Relaxed structures: amorphous SiO2/HfO2 with an oxide layer of 50% Bi and 50% Ta

Each slab has the added oxide between SiO2 below and HfO2 above. Learned potentials melted, quenched and relaxed it. DFT then relaxed only its middle, for up to 12 steps.

A slab (Bi4Hf24O112Si24Ta4), relaxed in r2SCAN:
168
Lattice="10.5 0 0 0 10.5 0 0 0 30" pbc="T T F"
O 3.78 10.468 5.277
O 1.109 0.936 5.356
O 6.567 9.819 5.536
O 9.047 0.356 5.566
O 8.426 7.992 5.694
Si 2.573 0.771 6.036
Si 8.095 9.594 6.068
Si 10.237 1.318 6.191
O 10.096 2.97 6.201
O 6.473 6.124 6.193
Si 5.128 10.182 6.201
O 3.135 2.263 6.375
O 8.878 5.301 6.44
Si 7.968 6.648 6.55
O 5.051 3.951 6.72
O 5.435 1.147 6.883
O 4.681 8.892 7.086
Si 4.541 2.48 7.171
Si 9.962 4.317 7.163
Si 5.628 5.337 7.343
O 0.673 5.413 7.442
O 2.347 10.496 7.472
O 10.433 0.871 7.745
O 8.275 9.634 7.681
O 2.32 7.533 7.861
O 4.578 6.407 7.951
O 7.896 7.128 8.119
Si 3.906 7.888 8.1
Si 0.96 6.769 8.336
O 10.276 7.886 8.324
O 6.603 4.826 8.542
Si 1.273 0.52 8.576
O 9.624 3.639 8.61
Si 8.754 8.41 8.632
O 4.354 2.448 8.777
O 2.121 1.518 9.546
O 3.952 8.577 9.597
O 0.695 9.992 9.707
O 1.138 6.328 9.891
Si 3.545 2.104 10.118
Si 9.234 3.377 10.139
O 8.326 8.587 10.102
Si 6.734 4.799 10.177
O 7.645 3.461 10.408
O 9.702 1.957 10.765
O 5.289 4.758 10.852
O 7.588 5.96 10.948
O 4.576 1.142 10.976
O 10.082 4.45 10.953
O 3.12 3.323 11.062
Si 3.59 8.445 11.183
Si 0.496 5.725 11.262
Si 0.732 9.89 11.317
O 6.996 10.27 11.349
O 3.796 6.936 11.62
O 2.069 8.987 11.621
Si 8.187 9.185 11.556
Si 5.531 0.212 11.906
Ta 3.647 5.019 11.881
O 9.75 9.52 11.88
O 9.936 6.726 11.969
O 4.573 9.388 12.115
O 1.732 5.318 12.193
O 0.881 0.742 12.252
Si 10.037 1.711 12.335
Si 8.342 6.499 12.292
O 7.746 8.012 12.568
O 8.68 1.258 13.075
O 0.047 2.996 13.193
O 5.965 0.913 13.315
O 4.161 4.686 13.55
O 8.123 5.643 13.633
Si 7.428 1.087 14.133
O 2.088 7.783 14.379
Bi 2.596 9.751 14.367
Ta 0.86 3.353 14.847
O 7.799 10.227 14.914
O 7.243 2.334 15.099
Bi 5.282 3.354 15.114
O 1.376 5.074 15.224
O 1.986 1.957 15.26
O 9.668 7.442 15.328
O 4.276 9.237 15.546
Hf 7.86 6.115 15.57
O 0.537 9.952 15.583
O 6.363 4.936 15.853
O 6.854 7.816 15.914
Bi 1.211 6.986 16.03
Hf 9.108 9.258 15.999
O 10.242 2.845 16.212
Hf 0.821 1.052 16.849
Ta 5.261 8.308 16.829
O 4.089 3.309 16.915
O 3.913 6.992 17.157
O 8.894 5.607 17.258
O 2.482 0.236 17.509
O 9.484 0.267 17.462
O 8.74 8.366 17.786
O 5.34 9.818 18.012
Si 4.241 3.56 18.467
Bi 9.163 3.755 18.452
O 0.615 1.86 18.746
O 5.902 7.493 18.656
O 5.42 4.7 18.841
O 0.303 5.131 18.882
O 3.034 4.581 18.99
Hf 3.704 10.485 18.98
O 4.565 2.004 19.09
Hf 4.093 6.487 19.132
Hf 9.432 6.83 19.067
O 0.371 8.49 19.08
Hf 9.155 9.858 19.257
O 3.38 8.49 19.423
O 7.357 0.037 19.835
O 8.251 5.392 19.813
O 7.438 2.973 19.961
O 8.237 8.165 20.204
Hf 6.319 8.631 20.285
O 2.216 0.03 20.447
Hf 6.138 1.603 20.488
Hf 1.446 4.803 20.496
Hf 6.525 4.782 20.544
Ta 1.066 1.644 20.566
O 2.576 6.51 20.583
Hf 1.629 8.338 20.567
O 2.357 2.952 20.762
O 10.181 0.03 20.9
O 5.367 6.684 20.903
O 0.059 6.751 20.941
O 5.046 10.273 20.877
O 10.347 3.238 20.95
O 5.201 3.324 21.116
O 1.059 1.515 22.606
O 6.312 1.515 22.612
O 1.062 5.011 22.604
O 6.311 5.016 22.612
O 1.061 8.512 22.606
O 6.314 8.512 22.61
O 3.786 1.518 22.808
O 9.032 1.516 22.799
O 3.785 5.018 22.806
O 9.034 5.019 22.799
O 3.784 8.519 22.808
O 9.036 8.516 22.8
Hf 4.901 3.269 23.097
Hf 10.149 3.267 23.086
Hf 4.898 6.769 23.098
Hf 10.15 6.767 23.087
Hf 4.9 10.268 23.099
Hf 10.149 10.268 23.088
Hf 2.313 1.516 24.192
Hf 7.566 1.514 24.194
Hf 2.312 5.014 24.192
Hf 7.568 5.017 24.193
Hf 2.311 8.516 24.194
Hf 7.568 8.513 24.194
O 1.019 3.267 24.56
O 3.461 3.267 24.62
O 6.273 3.269 24.569
O 8.713 3.267 24.612
O 1.019 6.767 24.561
O 3.458 6.767 24.621
O 6.272 6.771 24.568
O 8.716 6.765 24.617
O 1.02 10.266 24.561
O 3.46 10.267 24.623
O 6.274 10.266 24.569
O 8.715 10.265 24.615

A slab (Bi4Hf24O112Si24Ta4), relaxed in r2SCAN:
168
Lattice="10.5 0 0 0 10.5 0 0 0 30" pbc="T T F"
O 0.8 4.905 5.384
O 2.121 7.28 5.367
O 0.813 2.128 5.729
O 10.127 7.461 5.739
O 3.674 9.359 5.673
O 4.831 1.484 5.777
O 3.021 3.514 5.844
Si 0.868 6.426 5.951
O 6.137 9.443 6.008
Si 1.425 3.586 6.132
O 0.05 10.174 6.142
Si 3.241 7.932 6.339
Si 4.831 10.38 6.251
Si 4.372 2.923 6.533
O 5.405 4.219 6.517
O 4.287 6.705 6.524
Si 9.913 8.779 6.692
O 6.742 6.724 6.76
Si 0.687 0.964 6.879
O 8.355 8.876 6.922
Si 6.857 8.357 7.004
Si 5.452 5.758 7.131
O 2.126 0.716 7.621
O 1.055 6.288 7.57
O 1.073 3.748 7.707
O 4.603 10.493 7.844
O 2.691 8.242 7.857
O 10.264 1.556 8.102
O 4.023 2.496 8.076
O 0.096 8.623 8.154
Si 3.498 0.993 8.474
Si 1.317 7.613 8.46
O 6.269 8.581 8.49
O 5.309 5.519 8.737
Si 0.381 2.865 8.862
O 9.6 3.53 9.641
O 3.365 0.72 10.04
O 1.502 2.628 10.019
O 1.448 7.377 10.027
Si 6.25 8.559 10.092
Si 5.282 5.823 10.328
O 6.351 7.027 10.622
O 3.779 6.276 10.663
O 4.822 9.091 10.657
O 7.433 9.524 10.673
O 8.348 1.593 10.908
O 1.486 5.015 11.044
Si 4.374 0.073 11.113
O 5.739 0.953 11.136
Si 9.09 3.029 11.112
Si 2.241 6.438 11.072
O 5.644 4.584 11.305
Si 7.283 0.48 11.406
Si 1.399 3.454 11.428
O 8.104 4.066 11.842
O 10.45 2.99 12.03
O 2.614 3.135 12.444
Si 6.631 4.156 12.528
O 2.152 7.16 12.515
O 3.583 10.457 12.514
O 7.497 0.263 12.989
O 6.264 2.685 13.163
O 0.483 5.341 13.624
O 6.63 5.173 13.783
Si 2.872 0.348 13.898
O 1.25 0.649 13.867
Si 3.055 3.234 13.999
O 0.224 8.574 14.149
Ta 1.219 6.952 14.16
O 3.571 1.723 14.427
O 4.16 4.329 14.382
Ta 7.039 1.538 14.476
Bi 7.524 8.709 14.675
O 8.536 2.47 14.803
O 1.708 3.384 14.949
O 2.848 9.63 14.975
O 9.04 10.404 15.112
Bi 10.047 4.267 15.235
O 5.476 7.28 15.248
Ta 0.32 10.162 15.229
O 6.279 10.258 15.197
Ta 5.534 5.394 15.445
O 2.592 6.885 15.371
O 10.344 6.529 15.778
O 5.871 2.21 15.941
Bi 3.852 8.339 16.365
O 7.095 5.219 16.534
O 8.255 8.023 16.581
O 0.876 0.823 16.799
Bi 2.246 2.638 16.941
O 4.349 5.228 16.926
Si 9.775 7.572 16.893
O 0.347 8.866 16.868
O 4.445 0.105 17.197
Si 5.736 1.143 17.161
O 0.641 4.01 17.235
O 7.253 0.667 17.509
O 9.773 6.705 18.299
Hf 7.458 5.552 18.512
O 5.233 1.849 18.601
O 5.764 6.845 18.609
Hf 0.659 10.28 18.655
O 2.32 6.472 18.765
O 2.49 9.215 18.781
O 2.567 3.972 18.891
O 9.382 9.198 18.895
O 5.992 4.315 18.994
O 9.14 4.323 18.989
Hf 0.695 5.153 18.991
Hf 4.178 5.442 18.975
Hf 7.864 0.001 19.242
O 2.125 1.227 19.214
O 5.917 9.618 19.239
Hf 4.051 0.1 19.305
O 9.783 1.193 19.361
O 7.729 6.787 20.184
O 7.478 1.584 20.384
Hf 5.856 2.826 20.387
Hf 9.167 2.871 20.381
Hf 2.358 7.84 20.362
Hf 9.45 7.844 20.419
Hf 5.912 7.953 20.356
Hf 2.577 2.73 20.482
O 4.156 6.787 20.546
O 0.565 6.597 20.586
O 0.638 3.731 20.688
O 0.689 9.247 20.748
O 4.191 1.51 20.794
O 4.141 4.087 20.833
O 4.022 9.248 20.887
O 7.736 9.211 20.931
O 7.556 3.988 20.981
O 2.375 2.834 22.52
O 5.872 2.836 22.522
O 9.374 2.831 22.524
O 2.374 8.083 22.536
O 5.872 8.084 22.536
O 9.373 8.08 22.534
O 2.374 0.109 22.723
O 5.877 0.109 22.725
O 9.375 0.103 22.728
O 2.374 5.361 22.721
O 5.879 5.361 22.725
O 9.376 5.359 22.721
Hf 0.625 4.246 23.006
Hf 4.125 4.249 23.006
Hf 7.627 4.247 23.009
Hf 0.626 9.494 23.019
Hf 4.125 9.496 23.019
Hf 7.623 9.494 23.021
Hf 2.376 1.585 24.105
Hf 5.875 1.584 24.106
Hf 9.376 1.58 24.108
Hf 2.375 6.827 24.115
Hf 5.877 6.83 24.117
Hf 9.376 6.827 24.115
O 0.625 0.436 24.538
O 4.125 0.438 24.536
O 7.625 0.435 24.541
O 0.628 2.875 24.477
O 4.121 2.877 24.477
O 7.621 2.873 24.478
O 0.624 5.681 24.537
O 4.125 5.682 24.535
O 7.63 5.68 24.539
O 0.625 8.122 24.491
O 4.124 8.122 24.491
O 7.62 8.121 24.492

A slab (Bi4Hf24O112Si24Ta4), relaxed in r2SCAN:
168
Lattice="10.5 0 0 0 10.5 0 0 0 30" pbc="T T F"
O 8.537 1.519 5.396
O 7.627 9.33 5.433
O 7.318 6.586 5.498
O 9.685 7.836 5.628
O 0.241 3.421 5.739
O 8.149 4.062 5.671
O 1.026 5.926 5.903
O 5.529 4.662 6.043
Si 7.677 0.293 6.127
Si 9.214 2.897 6.056
Si 8.112 7.9 6.063
Si 7.079 5.138 6.233
O 2.837 4.144 6.29
Si 1.261 4.443 6.54
Si 0.442 7.311 6.481
O 6.146 0.677 6.561
O 1.574 8.473 6.747
Si 4.309 4.074 6.969
O 4.557 2.524 7.281
O 8.451 0.153 7.545
O 9.367 2.627 7.653
O 7.882 7.853 7.684
O 7.405 5.312 7.825
Si 5.653 1.527 7.88
O 10.353 6.924 7.932
O 3.285 7.091 8.045
Si 2.449 8.462 8.131
O 0.984 4.418 8.16
Si 8.473 1.536 8.413
O 4.376 4.827 8.403
O 7.002 2.208 8.483
O 3.362 9.729 8.479
Si 7.291 6.694 8.673
O 5.745 7.101 8.821
Si 4.351 6.326 8.979
O 5.042 0.861 9.237
Si 0.126 7.541 9.43
O 1.504 8.373 9.418
O 9.03 0.904 9.803
Si 0.758 4.653 9.772
Si 3.982 10.308 9.852
O 8.143 6.576 10.011
O 9.648 8.688 9.994
O 0.402 6.18 10.253
O 9.99 3.809 10.365
O 3.888 6.19 10.507
O 7.3 9.496 10.51
O 2.107 4.237 10.571
Si 8.852 9.965 10.565
O 4.737 9.121 10.652
O 2.929 0.434 10.915
Si 3.39 4.88 11.341
Si 6.122 8.873 11.429
O 4.583 3.806 11.484
Si 7.651 6.288 11.525
O 7.687 4.647 11.588
Si 9.129 3.828 11.741
O 6.333 7.236 11.671
O 9.324 10.26 12.09
O 0.852 1.482 12.184
O 8.799 2.318 12.178
Si 2.296 0.758 12.396
Si 9.839 1.172 12.726
O 8.632 6.78 12.722
Bi 5.301 2.403 12.819
O 3.002 5.437 12.804
O 6.146 9.563 12.884
O 9.912 4.556 12.976
O 3.348 1.712 13.189
O 1.987 9.981 13.379
Si 9.131 5.671 13.877
Si 3.599 6.13 14.132
O 3.135 7.678 14.196
O 9.793 1.193 14.317
O 5.236 6.138 14.251
Bi 6.725 8.146 14.394
O 7.816 5.047 14.572
O 5.106 3.352 14.699
O 10.056 6.454 14.911
Ta 2.099 9.018 15.049
O 3.035 5.281 15.372
O 8.438 8.589 15.718
O 5.558 9.224 15.669
O 0.317 9.53 15.737
Bi 6.093 4.887 15.788
Bi 2.934 3.028 15.859
O 3.15 10.11 16.04
Hf 10.111 0.97 16.254
O 6.682 1.283 16.262
O 1.488 7.524 16.343
O 1.001 4.269 16.431
Ta 9.904 7.737 16.421
O 1.371 1.476 16.841
O 9.01 2.805 16.756
Ta 5.331 0.126 16.851
O 4.259 6.901 17.096
O 4.154 1.614 17.323
Hf 2.546 5.968 17.329
O 8.932 5.987 17.329
Ta 10.05 4.383 17.531
O 3.551 4.114 17.653
O 9.298 0.383 17.992
Hf 7.683 1.692 18.036
Hf 2.544 0.364 18.149
O 9.639 8.183 18.225
O 4.182 9.619 18.304
O 6.525 10.461 18.351
O 0.74 5.751 18.502
O 6.315 3.134 18.639
O 6.551 7.143 18.565
O 10.282 3.19 18.924
Hf 4.683 7.756 18.887
O 1.242 9.688 18.86
O 2.973 6.818 19.33
Hf 8.284 7.006 19.305
Hf 4.179 3.172 19.455
O 2.62 1.779 19.551
Hf 10.036 9.823 19.823
O 8.147 5.101 19.973
O 7.822 1.553 20.076
O 2.623 4.251 20.198
O 8.138 8.982 20.159
Hf 1.075 2.895 20.427
Hf 1.336 6.269 20.411
Hf 6.457 10.224 20.427
Hf 7.119 3.504 20.501
O 5.22 1.337 20.732
O 5.293 4.332 20.723
O 0.087 7.928 20.71
O 5.285 8.577 20.68
O 0.061 1.091 20.797
O 0.192 4.714 20.948
O 1.316 2.955 22.493
O 6.563 2.96 22.473
O 1.314 6.459 22.496
O 6.561 6.464 22.475
O 1.315 9.962 22.495
O 6.561 9.97 22.471
O 4.034 2.962 22.677
O 9.288 2.957 22.681
O 4.032 6.463 22.673
O 9.289 6.46 22.683
O 4.032 9.963 22.675
O 9.288 9.959 22.679
Hf 5.151 1.213 22.956
Hf 10.406 1.208 22.976
Hf 5.15 4.713 22.956
Hf 10.403 4.708 22.978
Hf 5.149 8.214 22.954
Hf 10.404 8.211 22.978
Hf 2.57 2.959 24.075
Hf 7.811 2.958 24.062
Hf 2.571 6.461 24.076
Hf 7.811 6.461 24.062
Hf 2.57 9.961 24.076
Hf 7.812 9.962 24.06
O 6.519 1.217 24.432
O 6.518 4.715 24.429
O 6.519 8.22 24.425
O 1.275 1.212 24.453
O 3.719 1.21 24.493
O 8.961 1.207 24.494
O 1.273 4.71 24.452
O 3.718 4.712 24.491
O 8.957 4.708 24.493
O 1.275 8.212 24.453
O 3.719 8.211 24.492
O 8.959 8.211 24.495

A slab (Bi4Hf24O112Si24Ta4), relaxed in r2SCAN:
168
Lattice="10.5 0 0 0 10.5 0 0 0 30" pbc="T T F"
O 0.289 7.352 5.424
O 8.168 8.371 5.423
O 7.539 0.433 5.583
O 8.546 5.795 5.632
O 2.95 8.216 5.629
O 5.524 9.154 5.554
O 7.878 3.098 5.958
Si 9.219 7.242 5.957
Si 7.068 9.426 6.024
O 3.415 0.221 6.285
O 10.325 4.081 6.329
Si 4.06 9.236 6.284
O 9.895 1.526 6.351
Si 1.636 7.568 6.351
Si 8.265 1.59 6.46
O 1.94 2.366 6.478
Si 8.732 4.411 6.451
Si 0.412 2.685 6.894
O 2.099 6.208 7.123
Si 2.875 1.327 7.329
O 1.203 8.597 7.54
O 9.375 7.399 7.575
O 7.112 9.356 7.656
O 4.313 8.902 7.835
O 7.849 1.303 8.038
O 4.19 2.051 7.974
O 8.316 4.594 7.995
Si 10.303 8.498 8.338
O 9.588 9.929 8.288
O 1.874 0.763 8.519
O 0.317 2.795 8.523
O 5.764 4.244 8.524
O 3.12 4.274 8.549
Si 2.657 5.803 8.598
Si 8.041 10.284 8.624
Si 4.426 3.384 8.877
O 3.954 6.67 9.054
Si 7.222 4.493 9.232
Si 4.032 8.267 9.278
Si 1 1.699 9.518
O 1.385 5.774 9.579
O 0.148 8.296 9.916
O 2.661 8.709 9.999
O 7.316 5.879 10.133
O 7.623 10.389 10.151
O 5.185 8.683 10.324
O 4.538 2.963 10.427
O 7.346 3.345 10.365
O 10.322 1.124 10.459
O 2.173 2.12 10.539
O 9.73 5.768 11.037
Si 1.391 8.44 10.957
Si 0.831 5.656 11.083
O 8.29 8.127 11.054
Si 3.628 1.925 11.249
Si 8.32 6.532 11.23
O 4.126 0.386 11.369
Si 7.89 9.609 11.542
Si 4.962 9.499 11.71
O 1.262 4.299 11.829
O 1.469 6.992 11.78
Si 7.145 2.888 11.935
Si 9.804 1.276 12
O 8.653 2.357 12.243
O 1.376 9.497 12.17
O 6.47 9.646 12.332
O 5.97 1.926 12.368
O 9.098 10.333 12.358
O 3.144 2.499 12.73
O 0.554 1.867 12.88
Si 1.59 3.124 12.907
O 6.949 4.185 12.941
O 8.063 6.471 12.854
O 4.146 8.727 12.862
Bi 2.341 8.653 13.906
Bi 4.589 1.053 14.217
O 1.622 3.845 14.339
Ta 7.558 5.368 14.265
O 8.78 3.971 14.844
O 5.842 6.011 14.825
O 2.921 10.348 14.961
O 3.744 2.513 15.612
O 8.548 6.491 15.613
O 8.091 1.543 16.118
O 0.405 1.983 16.102
O 5.554 0.799 16.226
Hf 1.883 3.327 16.196
Ta 9.286 2.933 16.302
O 3.944 7.523 16.314
O 7.631 8.954 16.367
Ta 4.974 6.088 16.514
O 6.5 4.317 16.79
O 0.256 4.442 16.772
O 3.73 4.667 16.999
Ta 8.793 7.687 17.036
Hf 5.218 2.719 17.067
O 10.404 8.577 17.124
Hf 7.183 0.163 17.375
Bi 3.592 10.11 17.511
O 8.814 3.442 18.192
O 5.872 6.521 18.163
O 3.957 1.683 18.346
O 6.538 1.832 18.402
O 8.962 6.047 18.393
O 5.61 9.685 18.384
O 1.624 0.321 18.511
O 8.924 0.638 18.475
O 1.847 3.274 18.455
O 1.769 5.856 18.707
Hf 0.129 4.532 18.821
Hf 10.423 9.888 18.835
Hf 7.144 4.675 18.855
O 8.333 8.518 18.893
O 5.255 3.864 19.001
Hf 3.364 4.522 19.186
O 3.33 8.389 19.344
Bi 5.418 8.096 19.809
Hf 1.918 1.744 20.047
O 0.251 8.318 20.044
Hf 5.273 1.903 20.131
Hf 8.666 1.934 20.105
O 0.019 2.997 20.123
Hf 8.975 7.12 20.2
Hf 1.944 7.2 20.151
O 7.31 3.372 20.371
O 7.26 6.039 20.453
O 0.055 0.522 20.581
O 3.647 0.597 20.629
O 3.396 3.12 20.552
O 0.021 5.797 20.567
O 3.557 5.942 20.59
O 7.015 0.701 20.655
O 5.334 1.8 22.249
O 8.837 1.798 22.249
O 5.337 7.049 22.247
O 8.839 7.049 22.247
O 1.83 7.052 22.245
O 1.838 1.804 22.251
O 1.835 4.525 22.44
O 5.337 4.524 22.441
O 8.837 4.521 22.436
O 1.837 9.777 22.442
O 5.336 9.773 22.439
O 8.837 9.773 22.438
Hf 0.087 0.393 22.732
Hf 3.587 0.394 22.733
Hf 7.087 0.391 22.732
Hf 0.085 5.643 22.729
Hf 3.586 5.641 22.729
Hf 7.088 5.64 22.73
Hf 1.836 3.058 23.834
Hf 5.336 3.056 23.832
Hf 8.836 3.056 23.831
Hf 1.835 8.306 23.829
Hf 5.336 8.306 23.829
Hf 8.837 8.305 23.83
O 0.087 1.766 24.205
O 3.587 1.766 24.206
O 7.086 1.765 24.201
O 0.086 7.014 24.203
O 3.582 7.016 24.196
O 7.088 7.015 24.199
O 0.084 4.207 24.258
O 3.586 4.208 24.258
O 7.088 4.207 24.259
O 0.085 9.457 24.259
O 3.587 9.456 24.259
O 7.085 9.456 24.258

A slab (Bi4Hf24O112Si24Ta4), relaxed in r2SCAN:
168
Lattice="10.5 0 0 0 10.5 0 0 0 30" pbc="T T F"
O 8.62 4.161 5.4
O 5.714 4.137 5.592
O 0.747 5.16 5.558
O 2.702 7.331 5.685
O 5.277 7.773 5.871
O 3.892 2.138 6.02
O 7.341 6.293 6.009
Si 7.195 4.681 6.07
Si 10.064 4.243 6.219
O 3.81 9.864 6.197
O 3.202 4.806 6.308
Si 2.022 5.938 6.274
Si 4.367 3.67 6.442
Si 3.845 8.242 6.439
O 0.061 2.708 6.568
Si 6.628 7.547 6.725
O 7.486 8.92 6.657
O 9.301 0.423 6.838
Si 3.911 0.792 6.978
Si 8.727 9.537 7.489
O 7.202 4.192 7.608
O 9.757 8.275 7.571
Si 9.943 1.676 7.693
O 9.688 4.899 7.671
O 1.394 6.51 7.657
O 2.667 0.768 7.988
O 5.21 1.019 7.973
O 4.679 3.568 8.032
O 3.847 7.892 8.043
O 6.277 7.185 8.292
Si 0.535 7.675 8.377
Si 8.517 4.153 8.528
O 8.979 2.593 8.644
O 1.433 8.998 8.621
O 0.371 0.977 8.824
O 8.257 10.079 8.939
Si 1.675 0.043 9.025
Si 5.148 2.332 8.96
Si 4.896 7.31 9.15
O 6.49 2.612 9.83
O 8.229 5.032 9.823
O 0.124 7.023 9.79
O 4.455 5.918 9.906
O 3.907 2.194 9.988
O 4.849 8.335 10.365
O 2.267 0.192 10.54
Si 8.282 10.062 10.554
Si 3.569 1.029 11.04
O 2.111 5.707 11.063
O 7.106 9.148 11.137
O 9.719 9.531 11.07
O 4.928 0.183 11.157
O 8.037 1.021 11.234
Si 0.694 6.45 11.194
Si 7.136 2.356 11.309
Si 3.711 5.634 11.348
Si 8.549 5.008 11.396
Si 5.537 9.225 11.504
O 10.122 5.303 11.644
O 8.277 3.444 11.791
O 4.131 4.213 12.006
O 7.597 6.029 12.188
O 0.748 7.718 12.216
O 5.96 2.382 12.4
O 3.326 1.768 12.469
O 4.063 6.714 12.476
Si 10.134 8.866 12.516
Si 4.481 2.903 12.888
Bi 0.098 2.276 13.049
O 8.804 8.146 13.104
O 5.278 8.934 13.054
Si 8.06 6.782 13.596
O 10.451 10.072 13.555
Ta 4.63 7.346 14.184
O 0.438 3.85 14.314
O 9.079 5.767 14.296
O 9.135 2.083 14.398
O 6.731 7.13 14.441
O 4.502 2.875 14.485
O 3.098 8.06 14.942
O 4.639 5.681 15.025
Bi 8.698 10.274 14.956
O 7.461 3.89 15.221
Bi 4.682 0.303 15.257
Ta 9.303 4.162 15.374
O 8.678 8.328 15.826
O 5.248 8.549 15.95
Bi 5.553 4.108 16.076
O 6.238 0.667 16.568
Hf 7.029 7.804 16.607
O 3.141 10.48 16.609
O 9.868 0.063 16.672
O 9.685 2.859 16.894
O 9.647 5.349 16.872
Hf 3.292 8.291 17.004
O 6.627 5.93 17.091
O 2.339 6.6 17.225
Ta 9.842 1.4 17.928
O 7.212 9.037 18.26
O 1.83 9.127 18.329
O 1.204 1.555 18.416
O 4.493 1.689 18.461
O 4.546 7.051 18.494
Hf 6.162 0.432 18.615
O 8.018 1.316 18.591
O 4.506 9.581 18.583
Hf 2.881 0.445 18.749
O 7.964 4.233 18.737
O 1.064 4.361 18.651
O 4.53 4.506 18.701
Ta 9.76 5.354 18.764
Hf 2.78 5.712 18.9
Hf 6.324 5.674 19.089
O 8.328 6.706 19.132
O 0.41 6.767 19.309
O 9.855 1.959 20.005
Hf 1.135 2.993 20.149
Hf 4.516 3.002 20.118
Hf 1.135 8.434 20.093
Hf 7.895 8.436 20.104
O 6.226 1.842 20.238
Hf 7.984 2.857 20.174
Hf 4.533 8.3 20.164
O 2.809 1.856 20.336
O 2.794 7.153 20.333
O 6.228 7.148 20.457
O 9.758 9.283 20.453
O 6.264 4.334 20.647
O 2.771 4.373 20.622
O 9.778 4.429 20.569
O 2.801 9.732 20.598
O 6.287 9.708 20.566
O 1.025 3.224 22.255
O 4.524 3.229 22.252
O 8.032 3.224 22.255
O 1.028 8.473 22.263
O 4.527 8.478 22.26
O 8.036 8.473 22.263
O 4.528 5.756 22.448
O 1.024 0.501 22.458
O 4.526 0.503 22.452
O 8.028 0.499 22.457
O 1.027 5.752 22.456
O 8.029 5.752 22.452
Hf 2.778 4.641 22.736
Hf 6.277 4.642 22.735
Hf 9.778 4.639 22.74
Hf 2.774 9.89 22.745
Hf 6.276 9.89 22.744
Hf 9.778 9.887 22.749
Hf 1.025 1.979 23.843
Hf 4.525 1.979 23.837
Hf 8.026 1.976 23.841
Hf 1.028 7.224 23.847
Hf 4.529 7.226 23.842
Hf 8.031 7.223 23.846
O 2.775 3.274 24.211
O 6.274 3.273 24.207
O 9.775 3.272 24.216
O 2.776 8.521 24.219
O 6.279 8.521 24.216
O 9.781 8.52 24.225
O 2.776 0.833 24.267
O 6.274 0.833 24.265
O 9.774 0.831 24.271
O 2.781 6.079 24.264
O 6.278 6.079 24.263
O 9.777 6.077 24.268
